Relaxed structures from a DFT study of these cases:
- an O vacancy with 2 N in place of 2 O beside it near the interface of amorphous Al2O3 on amorphous InGaZnO4
- an O vacancy near the interface of amorphous Al2O3 on amorphous InGaZnO4

They can include metastable forms and reference structures, such as a clean host or a free molecule. Learned potentials proposed many of the starting structures, and made any amorphous part.

A periodic cell (Al52Ga20In20N2O155Zn20, charge +3, net moment 1 μB), relaxed in r2SCAN:
269
Lattice="11 0 0 0 11 0 0 0 25.6374" pbc="T T T"
O 0.292 9.944 0.216
O 7.578 9.511 0.264
Ga 8.266 3.775 0.387
O 5.545 7.153 0.391
In 2.565 3.955 0.53
Zn 3.623 0.55 0.709
Zn 7.045 0.316 0.767
Ga 5.676 5.333 1.056
O 8.903 5.374 1.096
In 3.513 7.505 1.133
In 9.433 9.126 1.077
O 5.996 3.298 1.187
In 10.926 6.156 1.221
O 1.363 7.754 1.159
O 3.83 5.377 1.371
O 3.164 2.223 1.646
O 9.122 2.673 1.619
O 3.356 9.819 1.589
O 0.458 0.979 1.742
Zn 0.014 2.896 1.675
Zn 1.477 9.707 1.841
O 0.935 4.486 2.184
O 5.819 0.341 2.349
O 8.773 10.689 2.405
O 9.648 7.573 2.53
Ga 5.798 2.171 2.583
O 6.369 5.654 2.818
Zn 8.411 5.883 2.969
Ga 10.358 0.341 3.072
O 4.313 7.717 3.087
Ga 2.86 2.049 3.439
Zn 8.863 2.917 3.518
O 0.382 9.763 3.471
In 4.266 9.903 3.493
O 1.054 6.724 3.686
O 7.167 2.135 3.827
O 4.597 2.737 3.891
Zn 4.968 4.76 3.93
Ga 1.339 4.887 3.985
Ga 10.753 8.006 3.958
In 7.361 10.973 4.136
O 2.914 0.388 4.156
O 9.362 4.604 4.224
O 1.63 3.021 4.338
Zn 2.87 7.138 4.275
In 6.023 7.371 4.334
O 10.116 1.508 4.466
O 6.014 9.437 4.472
O 3.197 5.215 4.589
O 7.94 6.941 4.945
Zn 1.59 10.228 5.011
O 2.941 8.862 5.101
O 8.796 10.092 5.398
Ga 5.714 2.486 5.499
O 6.149 4.301 5.49
Zn 0.152 2.955 5.646
O 10.686 8.154 5.751
O 0.851 4.909 5.907
In 8.264 5.038 5.91
O 6.577 0.953 5.95
O 5.035 6.836 6.138
In 9.777 0.559 6.439
In 2.807 4.093 6.415
O 4.157 2.392 6.617
In 8.695 8.288 6.556
Zn 0.267 6.54 6.711
O 0.828 10.777 6.711
In 3.836 8.315 6.916
O 9.744 2.637 7.011
Zn 2.756 0.927 7.098
O 1.527 2.548 7.174
O 9.375 6.321 7.328
O 4.109 10.396 7.349
Zn 5.628 5.383 7.35
O 1.732 7.66 7.582
In 6.276 10.835 7.64
O 7.404 4.433 7.723
O 6.999 8.828 7.677
Ga 0.799 9.275 7.821
O 8.388 0.437 8.066
O 3.977 4.53 8.145
In 8.055 2.57 8.417
O 10.065 9.002 8.443
Ga 4.372 2.678 8.594
O 6.058 1.901 8.683
In 0.224 3.094 8.724
Zn 8.454 5.579 8.94
O 4.158 8.265 9.002
O 3.3 1.142 9.113
O 5.936 6.029 9.296
O 1.893 9.739 9.326
Ga 3.846 10.15 9.316
O 10.914 1.204 9.533
O 9.416 3.914 9.541
In 6.29 8.11 9.493
Zn 2.219 7.584 9.554
O 5.712 10.369 9.778
In 9.338 10.96 9.848
Zn 1.6 0.54 10.003
Ga 9.962 7.884 9.999
O 1.581 3.937 10.056
Ga 4.54 5.233 10.188
O 8.303 7.083 10.169
O 0.448 6.908 10.343
O 4.437 3.367 10.438
Zn 6.136 1.254 10.546
O 8.121 1.586 10.548
O 3.115 6.384 10.79
O 9.942 9.421 11.042
Ga 2.771 3.037 11.198
In 9.068 3.172 11.499
O 2.2 1.363 11.64
In 1.129 5.363 11.611
O 6.06 8.161 11.633
O 3.589 9.348 11.591
Zn 7.161 6.334 11.779
Ga 4.327 7.399 11.932
O 5.248 5.709 12.008
Zn 5.498 9.985 12.195
O 5.426 0.927 12.263
O 10.876 3.532 12.34
O 8.058 4.74 12.398
O 2.642 4.145 12.669
Ga 10.254 9.485 12.846
O 10.48 0.352 12.93
Ga 1.18 1.16 13.082
Ga 2.489 9.182 13.064
Zn 4.336 4.648 13.417
O 0.733 8.473 13.421
O 3.459 7.659 13.546
O 7.894 2.157 13.582
O 0.408 5.716 13.642
O 8.789 8.783 13.572
Ga 6.035 1.781 13.734
O 2.013 10.751 13.933
O 5.887 3.614 14.015
Al 7.703 4.064 14
Al 0.073 4.02 14.067
O 6.186 10.14 14.199
O 0.751 2.308 14.435
In 9.587 1.367 14.541
Al 0.583 7.133 14.66
O 9.444 3.701 14.827
Ga 7.813 9.613 14.804
O 7.459 5.576 14.993
O 4.109 5.63 15.267
O 5.124 1.295 15.367
Al 3.779 7.53 15.355
O 3.574 9.47 15.389
O 5.607 7.535 15.508
Al 5.051 10.499 15.483
O 2.023 6.861 15.639
Al 2.087 10.413 15.69
O 3.039 3.393 15.839
Al 5.818 5.71 15.828
O 10.198 7.379 15.777
N 8.914 10.762 15.899
O 0.669 4.245 16.013
Al 2.491 5.114 16.061
Al 8.59 6.521 16.064
Al 1.451 2.519 16.156
O 8.066 8.309 16.311
O 2.247 0.975 16.396
Al 4.587 2.724 16.385
O 0.648 9.632 16.39
Al 9.886 9.098 16.516
O 10.52 1.883 16.686
Al 9.901 3.655 16.665
O 5.758 4.046 16.74
O 8.123 2.688 17.037
Al 6.397 8.136 16.986
O 5.599 9.822 17.022
O 8.969 5.113 17.136
Al 8.876 1.118 17.18
O 6.784 6.271 17.355
O 3.964 7.659 17.478
Al 7.332 4.205 17.552
O 2.522 5.253 17.856
O 2.831 10.191 17.877
O 4.248 1.983 17.973
O 1.573 2.61 18.131
Al 4.26 9.277 18.069
Al 2.638 1.034 18.234
Al 1.131 9.592 18.154
O 10.176 9.114 18.437
O 10.321 3.528 18.54
Al 2.79 6.864 18.513
O 1.381 7.927 18.627
Al 1.22 4.327 18.713
O 6.696 8.299 18.733
O 9.35 0.81 18.824
Al 10.938 1.851 18.776
O 0.894 0.239 18.869
O 0.156 5.723 18.949
Al 7.222 6.621 19.119
N 6.214 0.362 19.314
O 7.521 4.635 19.293
Al 9.477 5.013 19.255
O 8.964 6.798 19.266
Al 10.704 7.398 19.273
Al 4.922 1.708 19.567
Al 9.475 10.274 19.674
O 4.586 9.299 19.819
Al 6.414 9.532 19.944
O 3.404 0.818 20.041
O 3.49 6.707 20.147
O 1.912 4.218 20.403
O 6.002 6.301 20.37
O 0.454 1.937 20.53
O 5.942 2.828 20.529
O 8.065 9.819 20.497
O 6.074 0.378 20.747
O 1.891 9.675 20.749
Al 0.937 0.21 20.765
Al 6.178 4.595 20.831
O 9.767 4.733 20.989
O 0.031 7.489 21.016
Al 3.575 10.174 21.048
O 10.386 10.448 21.132
Al 2.923 5.434 21.191
Al 4.925 7.482 21.215
Al 1.294 3.02 21.565
O 6.238 8.703 21.604
O 4.372 4.548 21.719
Al 1.565 8.162 21.805
Al 6.739 1.762 21.883
Al 0.014 5.815 21.855
O 3.526 8.481 22.067
O 1.781 6.32 22.203
Al 7.651 9.606 22.208
O 8.351 2.418 22.302
O 7.185 4.869 22.327
O 1.091 0.402 22.545
Al 8.891 4.285 22.477
O 2.688 2.47 22.555
O 3.987 0.014 22.67
O 0.442 4.033 22.688
Al 10.619 10.265 22.933
O 7.019 0.135 22.969
Al 4.158 3.336 22.971
O 5.063 6.721 23.042
O 5.637 2.378 23.146
O 9.735 5.976 23.117
O 9.093 9.124 23.096
Al 2.545 0.852 23.315
O 0.747 8.853 23.301
Al 6.505 5.862 23.647
Al 4.114 8.086 23.689
Al 9.252 7.487 23.831
Al 5.411 10.947 23.768
Al 8.815 1.83 23.938
O 10.076 0.607 24.191
O 7.52 7.24 24.171
O 9.352 3.612 24.273
O 5.35 9.24 24.288
Al 0.134 3.985 24.394
O 4.087 3.518 24.715
O 2.807 8.017 24.792
O 2.225 0.533 24.97
Al 5.76 2.716 25.046
O 6.581 4.681 25.01
Al 1.024 8.391 25.047
O 7.549 2.012 25.184
Al 6.546 8.31 25.22
O 5.249 0.89 25.259
O 1.006 5.218 25.25
O 10.251 7.673 25.273
O 0.671 2.613 25.361
Al 0.52 0.773 25.52

A periodic cell (Al52Ga20In20N2O155Zn20, charge +2), relaxed in r2SCAN:
269
Lattice="11 0 0 0 11 0 0 0 25.6374" pbc="T T T"
O 0.307 9.936 0.22
O 7.585 9.504 0.258
Ga 8.271 3.763 0.381
O 5.57 7.162 0.406
In 2.586 3.931 0.486
Zn 6.997 0.298 0.71
Zn 3.646 0.536 0.679
Ga 5.691 5.327 1.038
O 8.9 5.361 1.104
In 3.529 7.495 1.112
In 9.437 9.121 1.077
O 6.013 3.283 1.167
In 10.929 6.146 1.213
O 1.376 7.738 1.152
O 3.841 5.363 1.325
O 3.178 2.212 1.628
O 9.131 2.662 1.615
O 3.368 9.809 1.573
O 0.471 0.975 1.743
Zn 0.022 2.892 1.664
Zn 1.491 9.687 1.841
O 0.937 4.481 2.184
O 5.821 0.334 2.325
O 8.803 10.659 2.432
O 9.653 7.562 2.535
Ga 5.816 2.162 2.57
O 6.365 5.631 2.819
Zn 8.412 5.869 2.977
Ga 10.383 0.329 3.08
O 4.304 7.7 3.081
Ga 2.861 2.036 3.42
Zn 8.87 2.9 3.513
O 0.405 9.749 3.482
In 4.274 9.89 3.477
O 1.056 6.718 3.698
O 7.178 2.11 3.822
O 4.603 2.715 3.881
Zn 4.976 4.735 3.938
Ga 1.346 4.876 3.98
Ga 10.754 8 3.965
O 2.911 0.369 4.126
In 7.372 10.954 4.127
O 9.351 4.585 4.236
O 1.643 3.007 4.341
Zn 2.871 7.129 4.277
In 6.011 7.347 4.336
O 6.028 9.414 4.437
O 10.127 1.495 4.477
O 3.203 5.201 4.586
O 7.926 6.916 4.959
Zn 1.606 10.223 5.029
O 2.952 8.851 5.109
O 8.785 10.086 5.428
Ga 5.687 2.457 5.508
O 6.142 4.267 5.507
Zn 0.144 2.949 5.649
O 10.665 8.139 5.761
O 6.535 0.912 5.934
O 0.848 4.899 5.899
In 8.259 5.011 5.929
O 5.029 6.826 6.149
In 2.796 4.067 6.41
In 9.768 0.561 6.459
O 4.133 2.361 6.624
In 8.677 8.269 6.566
Zn 0.26 6.526 6.716
O 0.814 10.755 6.722
In 3.821 8.302 6.934
O 9.719 2.645 7.015
Zn 2.725 0.911 7.139
O 1.501 2.535 7.182
O 9.373 6.307 7.341
Zn 5.619 5.371 7.373
O 4.084 10.385 7.37
O 1.707 7.656 7.598
In 6.254 10.824 7.649
O 7.402 4.439 7.749
O 6.99 8.814 7.693
Ga 0.774 9.268 7.856
O 8.359 0.441 8.071
O 3.961 4.511 8.134
In 8.038 2.571 8.452
O 10.046 9.012 8.517
Ga 4.345 2.667 8.613
O 6.038 1.899 8.693
In 0.2 3.078 8.746
Zn 8.483 5.57 8.971
O 4.145 8.255 9.014
O 3.274 1.127 9.143
O 5.912 6.011 9.315
O 1.876 9.722 9.351
Ga 3.83 10.134 9.35
O 10.892 1.159 9.492
In 6.277 8.091 9.511
O 9.391 3.881 9.587
Zn 2.193 7.571 9.572
O 5.703 10.36 9.776
In 9.309 10.931 9.85
Zn 1.571 0.511 10.044
O 1.542 3.948 10.061
Ga 9.947 7.912 10.102
Ga 4.517 5.22 10.22
O 8.298 7.073 10.207
O 4.387 3.355 10.444
O 0.429 6.92 10.387
Zn 6.116 1.236 10.556
O 8.105 1.554 10.574
O 3.102 6.382 10.789
O 9.917 9.462 11.145
Ga 2.714 3.032 11.214
In 9.057 3.106 11.571
O 6.04 8.149 11.638
O 3.57 9.36 11.611
O 2.07 1.386 11.665
In 1.085 5.363 11.655
Zn 7.133 6.278 11.795
Ga 4.304 7.396 11.935
O 5.226 5.7 12.018
Zn 5.482 9.973 12.226
O 5.409 0.926 12.266
O 10.852 3.567 12.366
O 8.033 4.689 12.426
O 2.629 4.178 12.649
Ga 10.224 9.562 12.969
Ga 1.071 1.204 13.146
Ga 2.465 9.19 13.102
O 10.363 0.415 13.199
Zn 4.303 4.642 13.441
O 3.412 7.628 13.528
O 0.699 8.49 13.471
Ga 6.021 1.779 13.743
O 7.876 2.124 13.707
O 0.364 5.731 13.682
O 8.798 8.85 13.743
O 1.959 10.776 13.923
O 5.859 3.614 14.005
Al 7.689 4.029 14.044
Al 0.048 4.025 14.119
O 6.125 10.106 14.183
O 0.855 2.425 14.439
Al 0.542 7.145 14.714
In 9.451 1.326 14.945
O 9.428 3.68 14.896
Ga 7.72 9.63 14.926
O 7.447 5.554 15.009
O 4.075 5.617 15.268
Al 3.749 7.507 15.336
O 3.501 9.452 15.33
O 5.1 1.281 15.352
Al 4.971 10.489 15.441
O 5.577 7.498 15.472
O 2.007 6.874 15.661
Al 2.029 10.428 15.683
Al 5.794 5.674 15.822
O 3.036 3.403 15.867
O 10.171 7.363 15.854
O 0.674 4.304 16.06
Al 2.455 5.109 16.084
Al 8.569 6.485 16.102
Al 1.447 2.523 16.172
N 8.65 10.753 16.202
O 8.009 8.239 16.348
O 2.281 0.977 16.39
Al 4.564 2.704 16.386
O 0.563 9.672 16.378
Al 9.786 9.102 16.589
O 10.671 1.931 16.668
Al 9.92 3.611 16.721
O 5.752 4.014 16.718
O 5.552 9.788 16.947
Al 6.319 8.077 16.981
O 8.053 2.59 17.167
O 8.923 5.049 17.162
O 6.727 6.234 17.371
O 3.984 7.66 17.475
Al 7.298 4.163 17.584
Al 8.04 0.897 17.7
O 2.81 10.169 17.843
O 2.533 5.253 17.877
O 4.284 1.943 17.958
Al 4.256 9.287 18.066
Al 1.11 9.584 18.13
Al 2.67 1.039 18.238
O 1.608 2.601 18.158
Al 2.798 6.866 18.505
O 10.189 9.085 18.46
O 10.319 3.507 18.557
O 1.387 7.922 18.612
Al 10.895 1.795 18.661
Al 1.22 4.307 18.713
O 6.627 8.293 18.717
N 6.47 0.34 18.842
O 0.889 0.215 18.869
O 9.343 0.785 18.882
O 0.145 5.709 18.924
Al 7.205 6.638 19.117
Al 9.465 5.003 19.235
O 8.953 6.79 19.227
O 7.5 4.634 19.314
Al 10.705 7.381 19.253
Al 5.103 1.522 19.469
Al 9.505 10.239 19.692
O 4.593 9.314 19.809
Al 6.436 9.634 19.858
O 3.515 0.758 20.002
O 3.495 6.723 20.143
O 1.896 4.249 20.414
O 6.012 6.317 20.391
O 8.123 9.614 20.441
O 6.421 0.454 20.486
O 0.458 1.932 20.492
O 5.939 2.814 20.478
Al 0.903 0.22 20.761
Al 6.173 4.584 20.799
O 1.873 9.69 20.755
O 9.767 4.751 20.975
O 0.038 7.481 20.999
Al 3.566 10.175 21.02
Al 2.938 5.445 21.191
Al 4.93 7.541 21.16
O 10.365 10.456 21.169
Al 1.286 3.013 21.533
O 6.187 8.792 21.587
O 4.386 4.549 21.707
Al 6.805 1.761 21.784
Al 0.027 5.809 21.835
Al 1.565 8.164 21.795
O 3.509 8.49 22.051
Al 7.669 9.578 22.147
O 1.786 6.323 22.207
O 8.394 2.431 22.289
O 7.189 4.855 22.312
O 2.689 2.459 22.521
Al 8.901 4.289 22.459
O 3.994 0.018 22.639
O 1.082 0.404 22.551
O 0.431 4.012 22.676
O 7.032 0.129 22.872
Al 4.185 3.291 22.908
Al 10.618 10.262 22.948
O 5.072 6.743 23.033
O 5.674 2.341 23.09
O 9.754 5.973 23.114
O 9.086 9.12 23.105
Al 2.549 0.849 23.293
O 0.743 8.844 23.302
Al 6.501 5.857 23.615
Al 4.122 8.106 23.661
Al 5.438 10.958 23.698
Al 9.259 7.481 23.824
Al 8.833 1.837 23.922
O 10.08 0.604 24.208
O 7.526 7.225 24.16
O 9.36 3.614 24.285
O 5.361 9.256 24.274
Al 0.14 3.98 24.382
O 4.103 3.476 24.664
O 2.823 8.027 24.782
O 2.237 0.531 24.955
Al 5.779 2.71 25.001
O 6.577 4.678 24.989
Al 1.035 8.383 25.041
O 5.269 0.877 25.218
O 7.559 2.004 25.16
O 1.016 5.208 25.245
Al 6.553 8.309 25.194
O 10.253 7.666 25.276
O 0.687 2.61 25.357
Al 0.534 0.767 25.515

A periodic cell (Al52Ga20In20N2O155Zn20, charge +3, net moment 1 μB), relaxed in HSE06:
269
Lattice="11 0 0 0 11 0 0 0 25.6374" pbc="T T T"
O 0.228 9.909 0.179
O 5.511 7.163 0.343
O 7.55 9.47 0.252
Ga 8.252 3.698 0.355
In 2.544 3.952 0.502
Zn 6.904 0.227 0.724
Zn 3.545 0.56 0.672
Ga 5.646 5.338 1.012
O 8.886 5.314 1.022
In 10.896 6.123 1.146
In 3.492 7.52 1.086
O 1.336 7.721 1.099
In 9.393 9.088 1.062
O 5.981 3.275 1.174
O 3.802 5.39 1.298
O 3.086 2.229 1.633
O 9.106 2.652 1.625
Zn 0.007 2.867 1.634
O 3.31 9.826 1.576
O 0.403 0.933 1.701
Zn 1.429 9.693 1.792
O 0.892 4.488 2.169
O 5.786 0.338 2.353
O 8.758 10.604 2.447
O 9.638 7.521 2.493
Ga 5.813 2.161 2.576
O 6.341 5.673 2.778
Zn 8.379 5.835 2.883
O 4.294 7.736 3.046
Ga 10.331 0.314 3.055
Ga 2.852 2.057 3.435
Zn 8.861 2.895 3.527
O 0.37 9.741 3.45
In 4.232 9.921 3.463
O 1.069 6.741 3.677
O 7.16 2.108 3.829
O 4.598 2.733 3.866
Zn 4.981 4.751 3.919
Ga 10.737 7.985 3.92
Ga 1.353 4.907 3.951
O 2.887 0.395 4.146
In 7.338 10.962 4.144
O 9.277 4.619 4.206
O 1.637 3.05 4.333
Zn 2.876 7.158 4.26
In 5.989 7.4 4.309
O 10.126 1.494 4.448
O 5.975 9.453 4.437
O 3.21 5.229 4.563
O 7.879 6.997 4.973
Zn 1.561 10.212 5.001
O 2.946 8.878 5.102
Ga 5.705 2.492 5.49
O 6.145 4.304 5.487
O 8.746 10.128 5.453
Zn 0.163 2.994 5.65
O 10.642 8.175 5.708
O 0.862 4.955 5.88
In 8.227 5.106 5.887
O 6.558 0.963 5.956
O 5.032 6.896 6.138
In 9.774 0.585 6.43
In 2.808 4.132 6.385
In 8.666 8.313 6.544
O 4.149 2.427 6.599
Zn 0.281 6.6 6.685
O 0.812 10.793 6.711
In 3.835 8.371 6.912
O 9.773 2.633 7.011
Zn 2.761 0.986 7.09
O 1.532 2.6 7.172
O 9.378 6.385 7.298
O 4.133 10.461 7.338
Zn 5.621 5.431 7.359
O 1.727 7.735 7.606
O 7.434 4.504 7.718
In 6.309 10.908 7.681
O 7.045 8.912 7.764
Ga 0.807 9.341 7.879
O 8.409 0.501 8.09
O 3.969 4.573 8.092
In 8.089 2.634 8.392
Ga 4.375 2.754 8.569
O 10.101 9.078 8.564
O 6.082 1.996 8.66
In 0.279 3.091 8.752
Zn 8.54 5.634 8.918
O 4.175 8.358 8.987
O 3.291 1.23 9.126
O 5.929 6.091 9.306
O 1.932 9.818 9.343
Ga 3.855 10.254 9.256
O 9.468 3.939 9.507
In 6.276 8.156 9.516
O 10.927 1.24 9.61
Zn 2.27 7.672 9.595
O 5.666 10.503 9.831
In 9.352 10.987 9.858
Zn 1.616 0.577 10.094
O 1.655 3.918 10.077
Ga 10.009 7.959 10.12
O 8.374 7.087 10.222
Ga 4.585 5.3 10.261
O 4.47 3.438 10.414
O 0.51 6.981 10.407
Zn 6.145 1.469 10.562
O 8.152 1.633 10.568
O 3.192 6.478 10.848
Ga 2.838 3.002 11.239
O 9.921 9.508 11.173
In 9.147 3.193 11.465
In 1.241 5.383 11.583
O 6.082 8.298 11.617
O 3.567 9.38 11.641
O 2.171 1.369 11.744
Zn 7.258 6.343 11.771
O 5.344 5.809 12.042
Ga 4.407 7.509 11.992
Zn 5.426 10.222 12.036
O 5.361 1.221 12.253
O 10.927 3.606 12.272
O 8.06 4.673 12.392
O 2.808 4.209 12.624
Ga 10.23 9.497 12.994
Ga 2.499 9.208 13.114
O 10.519 0.329 13.307
Ga 1.233 1.124 13.261
Zn 4.497 4.636 13.38
O 0.777 8.47 13.446
O 0.586 5.693 13.617
O 3.644 7.825 13.67
O 8.819 8.631 13.682
Ga 6.112 1.708 13.848
O 7.939 2.167 13.765
Al 0.158 4.013 13.985
Al 7.822 4.04 14.026
O 6.316 10.535 13.985
O 2.126 10.723 14.085
O 5.966 3.706 14.263
O 1.053 2.509 14.393
Al 0.7 7.091 14.645
O 9.571 3.795 14.827
Ga 7.65 9.437 14.761
In 9.466 1.257 14.918
O 7.506 5.596 14.969
O 5.132 1.229 15.423
O 4.386 5.823 15.389
Al 5.223 10.393 15.398
Al 3.827 7.597 15.461
O 5.994 8.591 15.531
O 2.149 6.837 15.626
O 10.336 7.224 15.747
O 3.685 9.515 15.657
Al 5.958 5.172 15.85
Al 2.136 10.42 15.872
O 3.184 3.445 15.956
Al 8.761 6.352 16.017
N 8.743 10.51 15.985
Al 2.616 5.137 16.125
Al 1.515 2.573 16.161
O 0.797 4.324 16.154
O 0.624 9.592 16.416
O 2.328 1.038 16.451
O 10.707 1.938 16.543
Al 4.577 2.517 16.547
Al 9.874 8.954 16.518
Al 10.077 3.66 16.646
O 8.29 7.989 16.564
O 7.985 2.272 16.935
O 5.829 3.759 16.936
Al 6.6 7.929 17.038
O 8.838 4.906 17.084
O 6.527 6.193 17.307
O 5.561 10.345 17.29
Al 8.136 0.61 17.389
O 4.064 7.693 17.411
Al 7.446 3.757 17.68
O 2.682 5.281 17.91
O 2.702 10.16 17.874
Al 4.188 9.337 17.983
O 4.262 1.776 18.146
N 6.553 10.755 18.123
O 1.537 2.631 18.174
Al 1.05 9.499 18.214
Al 2.533 1.014 18.305
O 10.003 3.342 18.487
Al 2.916 6.891 18.532
O 10.21 8.972 18.484
O 1.41 7.803 18.589
O 9.28 0.634 18.718
Al 10.783 1.766 18.655
Al 1.401 4.332 18.714
O 6.622 8.256 18.745
O 0.808 0.209 18.826
O 0.122 5.529 18.864
Al 7.167 6.499 19.066
O 8.935 6.643 19.196
Al 10.698 7.234 19.217
O 7.488 4.509 19.3
Al 9.435 4.866 19.274
O 4.505 9.397 19.703
Al 9.467 10.169 19.659
Al 4.77 1.567 19.819
Al 6.319 9.719 19.865
O 3.142 0.791 20.142
O 3.549 6.687 20.169
O 1.969 4.208 20.416
O 6.024 6.242 20.388
O 7.99 9.884 20.441
O 0.38 1.923 20.468
O 5.816 2.824 20.539
O 5.869 0.428 20.607
Al 0.918 0.206 20.715
O 1.81 9.597 20.68
Al 6.127 4.543 20.862
O 9.75 4.653 21
O 0.009 7.36 20.953
Al 3.502 10.109 21.037
O 10.367 10.402 21.097
Al 2.94 5.436 21.24
Al 4.965 7.452 21.217
Al 1.265 2.975 21.505
O 6.162 8.755 21.516
Al 6.659 1.627 21.776
O 4.359 4.541 21.803
Al 1.502 8.115 21.759
Al -0.001 5.736 21.868
O 3.494 8.464 22.009
Al 7.601 9.578 22.137
O 8.248 2.37 22.237
O 1.764 6.31 22.203
O 7.14 4.83 22.341
O 1.042 0.36 22.501
O 2.648 2.423 22.525
Al 8.823 4.218 22.456
O 0.472 4.01 22.657
O 3.903 10.951 22.67
O 7.018 0.098 22.926
Al 10.571 10.229 22.882
Al 4.125 3.252 22.965
O 5.051 6.759 23.017
O 9.043 9.068 23.016
O 5.556 2.209 23.12
O 9.711 5.928 23.106
Al 2.479 0.81 23.285
O 0.687 8.806 23.253
Al 6.459 5.846 23.636
Al 4.088 8.139 23.641
Al 5.378 0 23.698
Al 9.222 7.452 23.786
Al 8.72 1.756 23.852
O 10.007 0.558 24.133
O 7.491 7.214 24.137
O 9.316 3.539 24.195
O 5.344 9.268 24.234
Al 0.093 3.923 24.345
O 4.056 3.442 24.703
O 2.786 8.058 24.753
O 2.152 0.504 24.939
Al 5.727 2.679 25.042
O 6.506 4.666 24.987
Al 0.986 8.377 25.004
O 7.509 2.003 25.148
O 0.973 5.144 25.218
O 10.211 7.649 25.236
Al 6.515 8.304 25.155
O 5.219 0.849 25.265
O 0.597 2.563 25.328
Al 0.443 0.738 25.476
